Relaxed crystal structures

Na2Ni(SeO4)2·2H2O (P-1), relaxed in r2SCAN+U+rVV10:
{"group": "P-1", "cell": {"a": 5.455, "b": 5.878, "c": 7.067, "alpha": 108.3, "beta": 98.71, "gamma": 107.47}, "sites": [["Na", "2i", 0.3408, 0.7148, 0.2463], ["Ni", "1a", 0, 0, 0], ["H", "2i", 0.0836, 0.1526, 0.7028], ["H", "2i", 0.1412, 0.1254, 0.3906], ["Se", "2i", 0.33, 0.6698, 0.76], ["O", "2i", 0.0719, 0.9597, 0.2716], ["O", "2i", 0.0778, 0.6633, 0.8674], ["O", "2i", 0.2868, 0.3679, 0.6264], ["O", "2i", 0.3488, 0.8374, 0.6149], ["O", "2i", 0.3969, 0.225, 0.0467]]}

NiSn(OH)6 (R3), relaxed in r2SCAN+U+rVV10:
{"group": "R3", "cell": {"a": 5.331, "c": 13.786}, "sites": [["Ni", "3a", 0, 0, 0], ["Sn", "3a", 0, 0, 0.5039], ["O", "9b", 0.3539, -0.0017, 0.2539], ["O", "9b", -0.0057, 0.6405, 0.7521], ["H", "9b", 0.2078, 0.8944, 0.3036], ["H", "9b", 0.1096, 0.7948, 0.798]]}

NiGe(OH)6 (R3), relaxed in r2SCAN+U+rVV10:
{"group": "R3", "cell": {"a": 5.144, "c": 13.245}, "sites": [["Ni", "3a", 0, 0, 0], ["Ge", "3a", 0, 0, 0.5029], ["O", "9b", 0.3527, 0.9802, 0.2509], ["O", "9b", 0.977, 0.6281, 0.7557], ["H", "9b", 0.2044, 0.8753, 0.3039], ["H", "9b", 0.1003, 0.7872, 0.8034]]}

NiSi(OH)6 (R3), relaxed in r2SCAN+U+rVV10:
{"group": "R3", "cell": {"a": 5.04, "c": 12.938}, "sites": [["Ni", "3a", 0, 0, 0], ["Si", "3a", 0, 0, 0.5036], ["O", "9b", 0.3528, 0.9685, 0.2492], ["O", "9b", 0.9649, 0.6178, 0.7585], ["H", "9b", 0.2023, 0.8697, 0.3044], ["H", "9b", 0.0954, 0.7857, 0.8048]]}

NiMn(OH)6 (P1), relaxed in r2SCAN+U+rVV10:
{"group": "P1", "cell": {"a": 4.889, "b": 4.936, "c": 5.136, "alpha": 65.65, "beta": 66.43, "gamma": 63.41}, "sites": [["Ni", "1a", 0, 0, 0], ["Mn", "1a", 0.5057, 0.4947, 0.5035], ["O", "1a", 0.1125, 0.7485, 0.7151], ["O", "1a", 0.2827, 0.5812, 0.2287], ["O", "1a", 0.3933, 0.1248, 0.7437], ["O", "1a", 0.6072, 0.8695, 0.2646], ["O", "1a", 0.7217, 0.4146, 0.7751], ["O", "1a", 0.8955, 0.2483, 0.2927], ["H", "1a", 0.1605, 0.4436, 0.2853], ["H", "1a", 0.4935, 0.0394, 0.9054], ["H", "1a", 0.5366, 0.9763, 0.4158], ["H", "1a", 0.5488, 0.4871, 0.9452], ["H", "1a", 0.9651, 0.64, 0.7638], ["H", "1a", 0.9815, 0.0628, 0.4512]]}

NiAl(OH)6 (P1), relaxed in r2SCAN+U+rVV10:
{"group": "P1", "cell": {"a": 4.837, "b": 4.816, "c": 5.019, "alpha": 66.85, "beta": 64.93, "gamma": 64.79}, "sites": [["Ni", "1a", 0, 0, 0], ["Al", "1a", 0.5098, 0.4937, 0.5012], ["O", "1a", 0.1088, 0.767, 0.7221], ["O", "1a", 0.2843, 0.5797, 0.2421], ["O", "1a", 0.3758, 0.1219, 0.76], ["O", "1a", 0.627, 0.872, 0.2478], ["O", "1a", 0.7292, 0.4163, 0.763], ["O", "1a", 0.9004, 0.2269, 0.2804], ["H", "1a", 0.1575, 0.4436, 0.2958], ["H", "1a", 0.4779, 0.0386, 0.9197], ["H", "1a", 0.5449, 0.9845, 0.4047], ["H", "1a", 0.5569, 0.4854, 0.944], ["H", "1a", 0.953, 0.6577, 0.7781], ["H", "1a", 0.9893, 0.0527, 0.4406]]}

MgNi(OH)6 (P1), relaxed in r2SCAN+U+rVV10:
{"group": "P1", "cell": {"a": 4.874, "b": 4.904, "c": 5.113, "alpha": 65.42, "beta": 66.31, "gamma": 63.39}, "sites": [["Mg", "1a", 0, 0, 0], ["Ni", "1a", 0.502, 0.4977, 0.5027], ["O", "1a", 0.1164, 0.7427, 0.7117], ["O", "1a", 0.2889, 0.5821, 0.2304], ["O", "1a", 0.3976, 0.1307, 0.7357], ["O", "1a", 0.6006, 0.8674, 0.2688], ["O", "1a", 0.7173, 0.4188, 0.7674], ["O", "1a", 0.8864, 0.26, 0.2928], ["H", "1a", 0.1646, 0.4416, 0.3026], ["H", "1a", 0.4941, 0.0509, 0.8999], ["H", "1a", 0.5337, 0.9683, 0.4248], ["H", "1a", 0.544, 0.4909, 0.9386], ["H", "1a", 0.9719, 0.6345, 0.7482], ["H", "1a", 0.9694, 0.0734, 0.4535]]}

MgGe(OH)6 (P1), relaxed in r2SCAN+U+rVV10:
{"group": "P1", "cell": {"a": 4.941, "b": 4.976, "c": 5.202, "alpha": 65.44, "beta": 66.18, "gamma": 63.18}, "sites": [["Mg", "1a", 0, 0, 0], ["Ge", "1a", 0.5066, 0.4946, 0.5037], ["O", "1a", 0.1164, 0.7441, 0.7175], ["O", "1a", 0.2865, 0.5822, 0.2364], ["O", "1a", 0.3896, 0.1296, 0.739], ["O", "1a", 0.6065, 0.8606, 0.2699], ["O", "1a", 0.7163, 0.4118, 0.7744], ["O", "1a", 0.8851, 0.249, 0.2957], ["H", "1a", 0.1701, 0.4421, 0.295], ["H", "1a", 0.4939, 0.0387, 0.8951], ["H", "1a", 0.5361, 0.9718, 0.4148], ["H", "1a", 0.5506, 0.4871, 0.941], ["H", "1a", 0.9705, 0.6395, 0.7604], ["H", "1a", 0.9756, 0.0677, 0.4495]]}

CuNi(OH)6 (P1), relaxed in r2SCAN+U+rVV10:
{"group": "P1", "cell": {"a": 4.824, "b": 4.914, "c": 5.024, "alpha": 65.39, "beta": 67.38, "gamma": 63.86}, "sites": [["Cu", "1a", 0, 0, 0], ["Ni", "1a", 0.505, 0.4933, 0.4999], ["O", "1a", 0.1021, 0.7621, 0.722], ["O", "1a", 0.2819, 0.589, 0.22], ["O", "1a", 0.3876, 0.1162, 0.7442], ["O", "1a", 0.6189, 0.8748, 0.2556], ["O", "1a", 0.7306, 0.407, 0.7713], ["O", "1a", 0.9126, 0.2384, 0.2726], ["H", "1a", 0.1565, 0.45, 0.2818], ["H", "1a", 0.486, 0.0382, 0.9125], ["H", "1a", 0.5492, 0.9722, 0.4163], ["H", "1a", 0.5554, 0.4799, 0.9413], ["H", "1a", 0.9588, 0.6432, 0.7858], ["H", "1a", 0.9894, 0.0537, 0.4443]]}

NiCo(OH)6 (P1), relaxed in r2SCAN+U+rVV10:
{"group": "P1", "cell": {"a": 4.87, "b": 4.859, "c": 5.122, "alpha": 65.03, "beta": 65.71, "gamma": 62.88}, "sites": [["Ni", "1a", 0, 0, 0], ["Co", "1a", 0.5087, 0.4952, 0.5025], ["O", "1a", 0.116, 0.7488, 0.7142], ["O", "1a", 0.2871, 0.5854, 0.2271], ["O", "1a", 0.4028, 0.1274, 0.7429], ["O", "1a", 0.5979, 0.8737, 0.271], ["O", "1a", 0.7286, 0.4181, 0.7691], ["O", "1a", 0.8916, 0.2505, 0.2898], ["H", "1a", 0.1673, 0.4409, 0.2958], ["H", "1a", 0.4863, 0.0564, 0.914], ["H", "1a", 0.5532, 0.9632, 0.4297], ["H", "1a", 0.552, 0.4921, 0.9405], ["H", "1a", 0.9671, 0.6426, 0.7538], ["H", "1a", 0.9868, 0.0674, 0.4494]]}

NiMn(OH)6 (P1), relaxed in r2SCAN+U+rVV10:
{"group": "P1", "cell": {"a": 5.249, "b": 4.944, "c": 5.201, "alpha": 78.44, "beta": 113.11, "gamma": 119.33}, "sites": [["Ni", "1a", 0.3333, 0.6667, 0], ["Mn", "1a", 0.6892, 0.3508, 0.0044], ["O", "1a", 0.4636, 0.0357, 0.2097], ["O", "1a", 0.066, 0.3323, 0.2069], ["O", "1a", 0.7539, 0.6455, 0.2347], ["O", "1a", 0.9093, 0.6803, 0.7906], ["O", "1a", 0.574, 0.029, 0.7663], ["O", "1a", 0.2988, 0.3553, 0.7673], ["H", "1a", 0.5132, 0.0615, 0.4088], ["H", "1a", 0.1481, 0.3656, 0.4108], ["H", "1a", 0.8241, 0.6304, 0.5904], ["H", "1a", 0.1528, 0.1412, 0.7917], ["H", "1a", 0.7413, -0.0231, 0.8023], ["H", "1a", 0.9266, 0.8486, 0.226]]}
